Relaxed structures from a DFT study of interstitial C at the Frank partial of interstitial type in Si (Fd-3m)

They can include metastable forms and reference structures, such as a clean host or a free molecule. Learned potentials proposed many of the starting structures, and made any amorphous part.

The defect in the dipole's cell (CSi624), relaxed in r2SCAN:
625
Lattice="20.0514 -20.3168 -0.0005 20.2121 20.3168 -0.0013 0 0 15.3992" pbc="T T T"
Si 25.363 -12.39 0.019
Si 18.66 -9.749 0.025
Si 14.121 -9.156 0.016
Si 20.907 -9.002 0.04
Si 30.002 4.188 0.001
Si 25.587 6.765 0.028
Si 18.8 9.023 0.034
Si 25.592 9.163 0
Si 21.05 9.768 0.015
Si 14.331 12.411 0.011
Si 25.378 -10.045 0.052
Si 27.662 -9.512 0.09
Si 27.656 -7.126 0.097
Si 14.134 -6.766 0.05
Si 20.931 -6.651 0.073
Si 29.915 -6.534 0.099
Si 23.211 -5.963 0.086
Si 16.368 -5.895 0.07
Si 29.921 -4.126 0.122
Si 23.259 -3.587 0.116
Si 16.38 -3.516 0.116
Si 25.553 -2.879 0.132
Si 11.796 -2.811 0.123
Si 18.658 -2.737 0.12
Si 21.052 2.748 0.113
Si 27.936 2.85 0.13
Si 23.34 3.519 0.096
Si 16.455 3.606 0.132
Si 23.346 5.901 0.056
Si 16.499 5.983 0.092
Si 9.779 6.562 0.126
Si 18.779 6.671 0.071
Si 12.043 7.146 0.111
Si 12.038 9.53 0.09
Si 14.321 10.065 0.05
Si 25.601 -0.462 0.216
Si 18.711 -0.365 0.181
Si 20.988 0.376 0.172
Si 14.168 2.896 0.162
Si 9.759 4.165 0.175
Si 27.889 0.356 0.348
Si 14.172 0.475 0.275
Si 11.91 -0.294 0.427
Si 8.294 -1.34 1.478
Si 6.006 -1.139 1.606
Si 33.721 1.187 1.639
Si 31.433 1.465 1.619
Si 35.839 -1.931 1.748
Si 33.736 -1.078 1.671
Si 5.945 1.123 1.664
Si 3.835 1.954 1.749
Si 22.077 18.346 1.738
Si 19.754 -19.146 1.771
Si 6.384 -4.773 1.846
Si 8.5 -3.636 1.846
Si 37.827 1.99 1.767
Si 22.128 16.004 1.839
Si 19.928 19.158 1.755
Si 24.122 -16.063 1.877
Si 17.582 -15.986 1.867
Si 19.773 -15.198 1.874
Si 26.446 -13.252 1.943
Si 13.099 -13.177 1.895
Si 19.766 -12.866 1.911
Si 15.281 -12.213 1.908
Si 21.999 -12.14 1.925
Si 15.281 -9.859 1.938
Si 10.81 -9.568 1.907
Si 10.854 -7.19 1.899
Si 33.321 -4.702 1.88
Si 35.619 -4.231 1.867
Si 31.21 3.743 1.929
Si 6.366 4.739 1.901
Si 33.342 4.822 1.879
Si 28.851 7.215 1.905
Si 22.201 9.025 1.942
Si 28.892 9.593 1.904
Si 24.432 9.876 1.923
Si 17.701 12.163 1.911
Si 24.433 12.236 1.888
Si 19.939 12.883 1.897
Si 26.615 13.217 1.872
Si 13.246 13.282 1.928
Si 19.932 15.215 1.855
Si 28.743 -10.435 2.018
Si 22.018 -9.805 1.961
Si 24.292 -9.178 1.979
Si 17.51 -9.009 1.953
Si 30.997 -7.477 2.012
Si 24.312 -6.814 2.008
Si 17.523 -6.648 1.989
Si 26.592 -6.195 2.027
Si 12.976 -6.028 1.978
Si 19.787 -5.876 2.001
Si 12.964 -3.592 2.038
Si 19.819 -3.513 2.036
Si 22.111 -2.784 2.044
Si 15.224 -2.734 2.047
Si 24.488 2.749 2.036
Si 19.894 3.529 2.035
Si 26.745 3.616 2.037
Si 19.924 5.893 1.998
Si 26.731 6.049 1.974
Si 13.111 6.209 2.038
Si 22.19 6.662 1.978
Si 15.391 6.831 2.014
Si 8.698 7.5 2.035
Si 15.41 9.196 1.977
Si 17.686 9.825 1.954
Si 10.956 10.455 2.014
Si 26.629 -3.787 2.054
Si 28.906 -3.138 2.096
Si 22.156 -0.407 2.087
Si 17.569 0.424 2.111
Si 24.438 0.352 2.117
Si 17.602 2.8 2.057
Si 10.793 3.156 2.134
Si 13.072 3.801 2.077
Si 15.302 -0.338 2.171
Si 28.847 -0.696 2.369
Si 10.869 0.719 2.427
Si 8.817 -0.07 3.341
Si 30.868 0.079 3.363
Si 5.029 -1.933 3.553
Si 32.545 -1.574 3.589
Si 7.141 1.593 3.587
Si 34.676 1.964 3.595
Si 20.759 -18.344 3.703
Si 2.872 -1.163 3.655
Si 36.839 -1.136 3.677
Si 2.843 1.151 3.679
Si 36.821 1.177 3.679
Si 18.923 18.355 3.69
Si 20.843 -16.001 3.792
Si 23.057 -15.264 3.807
Si 16.484 -15.215 3.794
Si 16.442 -12.895 3.828
Si 23.085 -12.95 3.847
Si 18.654 -12.093 3.838
Si 11.958 -10.222 3.834
Si 9.705 -6.539 3.813
Si 5.182 -4.223 3.764
Si 9.723 -4.15 3.795
Si 32.246 -3.861 3.81
Si 7.446 3.878 3.822
Si 34.528 4.251 3.795
Si 29.988 6.583 3.836
Si 32.129 7.733 3.821
Si 27.744 10.246 3.831
Si 21.052 12.108 3.826
Si 27.784 12.61 3.806
Si 23.267 12.912 3.811
Si 16.612 12.964 3.836
Si 23.225 15.235 3.77
Si 16.638 15.279 3.795
Si 18.856 16.013 3.777
Si 25.363 -12.393 3.869
Si 25.376 -10.049 3.901
Si 18.654 -9.753 3.874
Si 27.66 -9.519 3.94
Si 14.119 -9.158 3.866
Si 20.902 -9.007 3.889
Si 27.655 -7.137 3.948
Si 14.134 -6.767 3.899
Si 20.924 -6.656 3.923
Si 23.202 -5.97 3.936
Si 16.369 -5.895 3.917
Si 29.961 4.202 3.855
Si 23.337 5.909 3.912
Si 16.5 5.983 3.941
Si 18.781 6.671 3.921
Si 25.571 6.785 3.896
Si 18.801 9.023 3.882
Si 25.584 9.176 3.859
Si 12.039 9.527 3.935
Si 21.053 9.766 3.866
Si 14.321 10.065 3.897
Si 14.331 12.412 3.855
Si 29.917 -6.553 3.955
Si 29.934 -4.155 3.987
Si 23.244 -3.594 3.969
Si 16.381 -3.515 3.963
Si 25.529 -2.886 3.987
Si 11.795 -2.811 3.973
Si 18.66 -2.736 3.965
Si 18.717 -0.364 4.021
Si 20.997 0.378 4.006
Si 21.044 2.751 3.965
Si 27.901 2.835 3.975
Si 14.168 2.896 4.01
Si 23.324 3.527 3.955
Si 16.456 3.606 3.98
Si 9.759 4.163 4.024
Si 9.779 6.561 3.974
Si 12.043 7.144 3.958
Si 25.527 -0.463 4.087
Si 14.17 0.475 4.122
Si 27.787 0.311 4.218
Si 11.909 -0.294 4.275
Si 8.291 -1.342 5.33
Si 31.386 1.365 5.325
Si 6.002 -1.139 5.458
Si 33.734 -1.103 5.525
Si 5.942 1.122 5.521
Si 33.672 1.159 5.478
Si 19.741 -19.147 5.624
Si 35.84 -1.94 5.602
Si 3.831 1.951 5.61
Si 37.808 1.985 5.621
Si 22.081 18.346 5.592
Si 19.934 19.158 5.613
Si 24.121 -16.066 5.729
Si 17.572 -15.99 5.71
Si 19.766 -15.203 5.72
Si 13.087 -13.198 5.741
Si 10.854 -7.193 5.748
Si 6.384 -4.776 5.702
Si 33.324 -4.727 5.739
Si 35.62 -4.241 5.718
Si 8.499 -3.637 5.698
Si 31.195 3.656 5.737
Si 33.312 4.794 5.722
Si 24.432 12.239 5.745
Si 19.939 12.882 5.747
Si 26.617 13.212 5.732
Si 19.934 15.214 5.706
Si 22.129 16.003 5.689
Si 26.444 -13.256 5.793
Si 19.76 -12.872 5.759
Si 15.27 -12.225 5.755
Si 21.994 -12.146 5.774
Si 15.275 -9.869 5.787
Si 22.011 -9.811 5.81
Si 10.809 -9.571 5.758
Si 24.286 -9.187 5.828
Si 17.503 -9.016 5.802
Si 17.516 -6.655 5.838
Si 12.976 -6.029 5.828
Si 6.365 4.735 5.751
Si 26.725 6.042 5.828
Si 22.19 6.664 5.838
Si 28.84 7.219 5.77
Si 22.201 9.027 5.798
Si 15.411 9.194 5.824
Si 28.888 9.594 5.761
Si 17.687 9.821 5.805
Si 24.431 9.88 5.785
Si 17.704 12.157 5.764
Si 13.249 13.262 5.783
Si 28.741 -10.445 5.867
Si 30.999 -7.502 5.861
Si 24.303 -6.824 5.857
Si 26.583 -6.209 5.875
Si 19.777 -5.883 5.85
Si 26.615 -3.803 5.9
Si 12.964 -3.593 5.887
Si 19.806 -3.519 5.886
Si 28.892 -3.159 5.941
Si 22.092 -2.791 5.894
Si 15.225 -2.735 5.896
Si 22.113 -0.414 5.943
Si 24.471 2.744 5.891
Si 17.599 2.801 5.908
Si 19.889 3.53 5.888
Si 26.733 3.603 5.895
Si 13.073 3.802 5.926
Si 19.923 5.895 5.851
Si 13.111 6.21 5.888
Si 15.391 6.83 5.862
Si 8.696 7.493 5.885
Si 10.956 10.439 5.863
Si 15.301 -0.339 6.016
Si 24.375 0.346 5.977
Si 17.567 0.424 5.953
Si 10.794 3.156 5.984
Si 28.803 -0.719 6.215
Si 10.874 0.718 6.276
Si 8.824 -0.071 7.189
Si 30.839 0.078 7.154
Si 5.025 -1.929 7.406
Si 32.514 -1.582 7.431
Si 7.151 1.594 7.434
Si 34.626 1.945 7.439
Si 2.868 -1.161 7.511
Si 36.833 -1.138 7.529
Si 2.822 1.152 7.536
Si 36.783 1.176 7.53
Si 18.919 18.356 7.543
Si 20.731 -18.347 7.565
Si 20.833 -16.005 7.641
Si 16.474 -15.224 7.637
Si 5.177 -4.219 7.614
Si 9.725 -4.152 7.646
Si 34.519 4.238 7.633
Si 23.221 15.239 7.623
Si 16.641 15.276 7.645
Si 18.857 16.013 7.626
Si 23.05 -15.269 7.656
Si 23.078 -12.955 7.696
Si 16.436 -12.903 7.674
Si 25.358 -12.401 7.718
Si 18.647 -12.1 7.686
Si 11.956 -10.23 7.684
Si 18.648 -9.76 7.723
Si 14.117 -9.163 7.715
Si 20.895 -9.015 7.738
Si 14.132 -6.771 7.749
Si 9.707 -6.543 7.665
Si 32.234 -3.872 7.657
Si 7.447 3.879 7.673
Si 29.97 4.155 7.687
Si 29.999 6.549 7.678
Si 32.126 7.724 7.667
Si 18.799 9.024 7.736
Si 25.59 9.165 7.715
Si 21.049 9.768 7.719
Si 14.323 10.057 7.748
Si 27.753 10.23 7.698
Si 21.049 12.11 7.679
Si 14.335 12.399 7.708
Si 27.789 12.599 7.665
Si 23.262 12.916 7.664
Si 16.613 12.961 7.687
Si 25.369 -10.059 7.75
Si 27.654 -9.532 7.788
Si 27.645 -7.154 7.795
Si 20.914 -6.665 7.771
Si 29.912 -6.58 7.795
Si 23.19 -5.983 7.784
Si 16.365 -5.899 7.768
Si 29.922 -4.194 7.82
Si 23.224 -3.608 7.816
Si 16.377 -3.519 7.814
Si 25.507 -2.91 7.831
Si 11.797 -2.812 7.823
Si 18.653 -2.74 7.816
Si 21.041 2.749 7.818
Si 27.889 2.814 7.835
Si 23.326 3.523 7.816
Si 16.455 3.607 7.832
Si 23.343 5.904 7.769
Si 16.498 5.984 7.792
Si 9.779 6.56 7.826
Si 18.779 6.671 7.774
Si 25.585 6.77 7.763
Si 12.043 7.143 7.81
Si 12.039 9.524 7.788
Si 25.476 -0.487 7.922
Si 18.695 -0.366 7.871
Si 20.962 0.377 7.857
Si 14.168 2.897 7.861
Si 9.76 4.163 7.875
Si 27.719 0.281 8.041
Si 14.175 0.475 7.973
Si 11.914 -0.294 8.125
Si 31.33 1.337 9.139
Si 8.297 -1.341 9.177
Si 6.009 -1.138 9.306
Si 33.619 1.154 9.334
Si 33.713 -1.107 9.365
Si 5.95 1.123 9.364
Si 22.07 18.35 9.447
Si 19.697 -19.145 9.486
Si 6.383 -4.771 9.548
Si 8.501 -3.636 9.547
Si 35.824 -1.937 9.452
Si 3.84 1.954 9.45
Si 37.748 1.979 9.489
Si 22.123 16.008 9.542
Si 19.92 19.161 9.47
Si 24.12 -16.064 9.578
Si 17.558 -15.995 9.558
Si 19.755 -15.209 9.569
Si 26.444 -13.254 9.644
Si 13.087 -13.204 9.586
Si 19.751 -12.879 9.608
Si 15.268 -12.23 9.602
Si 21.985 -12.156 9.624
Si 15.274 -9.873 9.636
Si 10.813 -9.58 9.612
Si 10.856 -7.199 9.599
Si 33.329 -4.736 9.576
Si 35.62 -4.24 9.563
Si 31.202 3.631 9.589
Si 6.364 4.737 9.601
Si 33.312 4.785 9.562
Si 28.883 7.16 9.644
Si 22.199 9.026 9.647
Si 28.906 9.553 9.623
Si 24.429 9.88 9.632
Si 17.7 12.163 9.621
Si 24.432 12.239 9.593
Si 19.936 12.886 9.6
Si 26.613 13.219 9.577
Si 13.249 13.257 9.629
Si 19.927 15.218 9.56
Si 28.74 -10.442 9.719
Si 22 -9.823 9.66
Si 24.273 -9.205 9.677
Si 17.501 -9.02 9.652
Si 30.998 -7.496 9.715
Si 24.282 -6.849 9.706
Si 17.514 -6.658 9.688
Si 26.557 -6.247 9.722
Si 12.976 -6.032 9.678
Si 19.774 -5.888 9.701
Si 26.571 -3.859 9.742
Si 12.965 -3.595 9.738
Si 19.802 -3.524 9.737
Si 22.087 -2.798 9.747
Si 15.225 -2.735 9.747
Si 24.49 2.731 9.743
Si 19.889 3.528 9.741
Si 19.922 5.893 9.702
Si 26.754 6.01 9.688
Si 13.111 6.21 9.739
Si 22.188 6.662 9.687
Si 15.39 6.832 9.715
Si 8.696 7.495 9.736
Si 15.409 9.197 9.68
Si 17.684 9.825 9.659
Si 10.955 10.443 9.715
Si 28.84 -3.246 9.757
Si 22.081 -0.42 9.785
Si 24.327 0.339 9.803
Si 17.569 0.423 9.813
Si 17.599 2.8 9.76
Si 10.794 3.157 9.834
Si 26.777 3.564 9.794
Si 13.073 3.802 9.777
Si 15.303 -0.339 9.872
Si 28.668 -0.851 9.974
Si 10.875 0.719 10.126
Si 30.71 -0.136 10.809
Si 8.824 -0.07 11.039
Si 5.031 -1.929 11.252
Si 32.49 -1.6 11.264
Si 7.151 1.595 11.283
Si 34.515 1.953 11.324
Si 20.752 -18.343 11.393
Si 2.876 -1.16 11.356
Si 36.807 -1.128 11.383
Si 2.838 1.153 11.373
Si 36.698 1.183 11.404
Si 18.898 18.365 11.399
Si 20.834 -16.001 11.488
Si 23.05 -15.265 11.505
Si 16.471 -15.225 11.488
Si 23.081 -12.951 11.546
Si 16.431 -12.904 11.526
Si 18.644 -12.102 11.537
Si 11.973 -10.221 11.536
Si 9.707 -6.542 11.512
Si 5.178 -4.219 11.463
Si 9.725 -4.151 11.494
Si 32.243 -3.889 11.492
Si 7.447 3.88 11.523
Si 34.509 4.249 11.485
Si 32.156 7.738 11.525
Si 27.748 10.239 11.529
Si 21.05 12.11 11.527
Si 27.788 12.606 11.503
Si 23.263 12.916 11.512
Si 16.607 12.974 11.543
Si 23.222 15.239 11.47
Si 16.627 15.292 11.504
Si 18.846 16.02 11.48
Si 25.36 -12.395 11.57
Si 25.373 -10.052 11.602
Si 18.645 -9.763 11.574
Si 27.657 -9.523 11.642
Si 14.127 -9.155 11.566
Si 20.892 -9.021 11.589
Si 27.65 -7.142 11.648
Si 14.137 -6.766 11.6
Si 20.908 -6.674 11.624
Si 23.182 -5.997 11.636
Si 16.37 -5.895 11.619
Si 30.081 4.086 11.615
Si 23.345 5.9 11.612
Si 16.498 5.983 11.643
Si 30.079 6.511 11.56
Si 18.778 6.67 11.623
Si 25.584 6.769 11.593
Si 18.799 9.023 11.585
Si 25.589 9.165 11.557
Si 12.038 9.528 11.64
Si 21.049 9.768 11.567
Si 14.32 10.067 11.603
Si 14.329 12.414 11.566
Si 29.913 -6.56 11.652
Si 29.929 -4.165 11.67
Si 23.212 -3.631 11.67
Si 16.381 -3.516 11.665
Si 25.488 -2.944 11.678
Si 11.797 -2.812 11.673
Si 18.658 -2.738 11.669
Si 25.379 -0.548 11.733
Si 18.709 -0.365 11.732
Si 20.984 0.375 11.725
Si 21.047 2.747 11.668
Si 28.026 2.699 11.722
Si 14.168 2.896 11.712
Si 23.332 3.517 11.656
Si 16.455 3.606 11.682
Si 9.76 4.165 11.725
Si 9.779 6.562 11.676
Si 12.043 7.145 11.661
Si 27.582 0.214 11.802
Si 14.173 0.475 11.825
Si 11.912 -0.294 11.976
Si 30.172 1.202 12.634
Si 8.296 -1.34 13.027
Si 6.008 -1.138 13.155
Si 33.64 -1.033 13.204
Si 5.949 1.124 13.213
Si 19.732 -19.143 13.308
Si 35.763 -1.888 13.3
Si 33.497 1.238 13.266
Si 3.838 1.955 13.298
Si 37.796 1.986 13.298
Si 22.08 18.348 13.289
Si 19.933 19.162 13.309
Si 24.121 -16.063 13.426
Si 17.567 -15.988 13.408
Si 19.762 -15.2 13.418
Si 10.856 -7.194 13.446
Si 6.384 -4.772 13.396
Si 33.309 -4.705 13.446
Si 35.598 -4.202 13.418
Si 8.501 -3.636 13.395
Si 33.36 4.823 13.444
Si 28.866 7.198 13.445
Si 28.898 9.579 13.449
Si 24.433 12.239 13.439
Si 19.937 12.885 13.446
Si 26.615 13.217 13.422
Si 19.929 15.217 13.405
Si 22.125 16.006 13.389
Si 26.445 -13.253 13.493
Si 13.104 -13.177 13.452
Si 19.761 -12.868 13.458
Si 15.284 -12.216 13.461
Si 21.997 -12.14 13.474
Si 15.282 -9.862 13.49
Si 22.019 -9.803 13.51
Si 10.812 -9.572 13.453
Si 24.296 -9.172 13.529
Si 17.508 -9.012 13.504
Si 17.519 -6.652 13.54
Si 12.977 -6.029 13.527
Si 6.365 4.738 13.451
Si 19.924 5.893 13.55
Si 26.754 6.01 13.506
Si 22.189 6.662 13.531
Si 22.2 9.025 13.494
Si 15.409 9.196 13.528
Si 17.684 9.824 13.506
Si 24.43 9.88 13.476
Si 17.701 12.161 13.466
Si 13.242 13.28 13.491
Si 28.741 -10.439 13.57
Si 30.994 -7.486 13.567
Si 24.321 -6.805 13.556
Si 26.607 -6.174 13.573
Si 19.78 -5.882 13.553
Si 26.66 -3.753 13.593
Si 12.965 -3.593 13.588
Si 19.809 -3.519 13.59
Si 28.955 -3.068 13.607
Si 22.096 -2.794 13.6
Si 15.226 -2.734 13.597
C 31.712 1.665 13.627
Si 24.505 2.728 13.576
Si 17.6 2.8 13.609
Si 19.891 3.528 13.588
Si 31.34 3.541 13.579
Si 26.783 3.559 13.569
Si 13.072 3.802 13.627
Si 13.11 6.21 13.589
Si 15.39 6.831 13.564
Si 8.697 7.498 13.586
Si 10.955 10.449 13.567
Si 22.127 -0.418 13.657
Si 15.303 -0.339 13.722
Si 24.398 0.33 13.688
Si 17.57 0.423 13.664
Si 10.793 3.157 13.684
Si 28.913 -0.53 13.785
Si 10.873 0.719 13.976
Si 8.822 -0.07 14.889
Si 31.084 0.433 14.933
Si 5.029 -1.93 15.102
Si 7.149 1.594 15.134
Si 34.692 1.96 15.121
Si 20.749 -18.341 15.24
Si 32.495 -1.503 15.151
Si 2.874 -1.16 15.205
Si 36.826 -1.13 15.217
Si 2.836 1.154 15.221
Si 36.832 1.181 15.231
Si 18.912 18.356 15.23
Si 20.837 -15.999 15.338
Si 16.499 -15.211 15.35
Si 5.179 -4.22 15.311
Si 9.725 -4.15 15.343
Si 23.223 15.237 15.319
Si 16.63 15.294 15.338
Si 18.853 16.014 15.325
Si 23.053 -15.262 15.354
Si 16.45 -12.891 15.381
Si 23.085 -12.948 15.395
Si 18.66 -12.089 15.389
Si 11.959 -10.218 15.383
Si 9.707 -6.541 15.361
Si 32.224 -3.813 15.36
Si 7.447 3.879 15.372
Si 34.553 4.25 15.353
Si 30.007 6.57 15.371
Si 32.135 7.739 15.372
Si 27.749 10.24 15.373
Si 21.05 12.11 15.374
Si 27.787 12.607 15.351
Si 23.264 12.915 15.36
Si 16.608 12.975 15.383
